Relaxed crystal structures

Al2Ti5N3 (R-3m), no spin, relaxed in r2SCAN:
{"group": "R-3m", "cell": {"a": 2.979, "c": 48.161}, "sites": [["Al", "6c", 0, 0, 0.0959], ["Ti", "3a", 0, 0, 0], ["Ti", "6c", 0, 0, 0.1909], ["Ti", "6c", 0, 0, 0.2837], ["N", "3b", 0, 0, 0.5], ["N", "6c", 0, 0, 0.3592]]}
